Relaxed surfaces of Si3Ru4Zn2 (I4/mmm)

Miller indices refer to the conventional cell with roughly a = 2.9 Å, c = 26.9 Å. A slab's termination, or an adsorbate's site, needn't be the most stable one. Unless it was free, the lattice is the bulk crystal's, which may come from another functional.

A (001) slab (4 Ru, 3 Si and 2 Zn atoms), relaxed in RPBE:
9
Lattice="2.9552 0 0 0 2.9552 0 0 0 26.4751" pbc="T T F"
Zn 0 0 7.279
Ru 1.478 1.478 8.91
Si 0 0 10.218
Ru 1.478 1.478 11.79
Si 0 0 13.238
Ru 1.478 1.478 14.685
Si 0 0 16.257
Ru 1.478 1.478 17.565
Zn 0 0 19.196

A (001) slab with CO added as an adsorbate (1 C, 1 O, 20 Ru, 15 Si and 10 Zn atoms), relaxed in RPBE with the first 25 atoms held:
47
Lattice="2.9552 5.9103 0 -5.9103 2.9552 0 0 0 26.4751" pbc="T T F"
Zn 0 0 6.029
Zn -2.955 2.955 6.029
Zn 0 2.955 6.029
Zn -2.955 5.91 6.029
Zn 0 5.91 6.029
Ru -1.478 1.478 7.66
Ru -4.433 4.433 7.66
Ru -1.478 4.433 7.66
Ru 1.478 4.433 7.66
Ru -1.478 7.388 7.66
Si 0 0 8.968
Si -2.955 2.955 8.968
Si 0 2.955 8.968
Si -2.955 5.91 8.968
Si 0 5.91 8.968
Ru -1.478 1.478 10.54
Ru -4.433 4.433 10.54
Ru -1.478 4.433 10.54
Ru 1.478 4.433 10.54
Ru -1.478 7.388 10.54
Si 0 0 11.988
Si -2.955 2.955 11.988
Si 0 2.955 11.988
Si -2.955 5.91 11.988
Si 0 5.91 11.988
Ru -1.479 1.478 13.44
Ru -4.432 4.434 13.44
Ru -1.478 4.433 13.436
Ru 1.477 4.432 13.44
Ru -1.476 7.388 13.439
Si 0 0 14.999
Si -2.952 2.942 15.013
Si 0.013 2.959 15.013
Si -2.968 5.907 15.013
Si -0.003 5.924 15.013
Ru -1.46 1.467 16.322
Ru -4.443 4.415 16.322
Ru -1.478 4.433 16.3
Ru 1.488 4.451 16.322
Ru -1.496 7.398 16.321
Zn -2.943 2.944 17.943
Zn 0.011 2.968 17.943
Zn -2.966 5.898 17.943
Zn -0.013 5.922 17.943
Zn -0.001 0.001 18.073
C -2.949 8.851 20.144
O -2.938 8.83 21.295

A (001) slab with CO added as an adsorbate (1 C, 1 O, 20 Ru, 15 Si and 10 Zn atoms), relaxed in RPBE with the first 25 atoms held:
47
Lattice="2.9552 5.9103 0 -5.9103 2.9552 0 0 0 26.4751" pbc="T T F"
Zn 0 0 6.029
Zn -2.955 2.955 6.029
Zn 0 2.955 6.029
Zn -2.955 5.91 6.029
Zn 0 5.91 6.029
Ru -1.478 1.478 7.66
Ru -4.433 4.433 7.66
Ru -1.478 4.433 7.66
Ru 1.478 4.433 7.66
Ru -1.478 7.388 7.66
Si 0 0 8.968
Si -2.955 2.955 8.968
Si 0 2.955 8.968
Si -2.955 5.91 8.968
Si 0 5.91 8.968
Ru -1.478 1.478 10.54
Ru -4.433 4.433 10.54
Ru -1.478 4.433 10.54
Ru 1.478 4.433 10.54
Ru -1.478 7.388 10.54
Si 0 0 11.988
Si -2.955 2.955 11.988
Si 0 2.955 11.988
Si -2.955 5.91 11.988
Si 0 5.91 11.988
Ru -4.452 4.438 13.433
Ru -1.483 4.413 13.433
Ru 1.484 4.452 13.433
Ru -1.458 7.381 13.433
Ru -1.477 1.477 13.583
Si -2.969 2.94 15.003
Si -5.898 2.971 15.007
Si -0.014 2.967 15.005
Si -2.954 5.91 14.973
Si 0.016 5.896 15.005
Ru -1.506 4.386 16.288
Ru -4.477 4.462 16.289
Ru 1.508 4.477 16.29
Ru -1.431 7.358 16.288
Ru -1.474 1.474 16.92
Zn 0.212 3.128 17.996
Zn -3.125 3.164 17.993
Zn -0.212 5.737 17.995
Zn -2.954 5.908 17.963
Zn -2.78 8.651 17.998
C -1.473 1.474 18.795
O -1.47 1.473 19.998
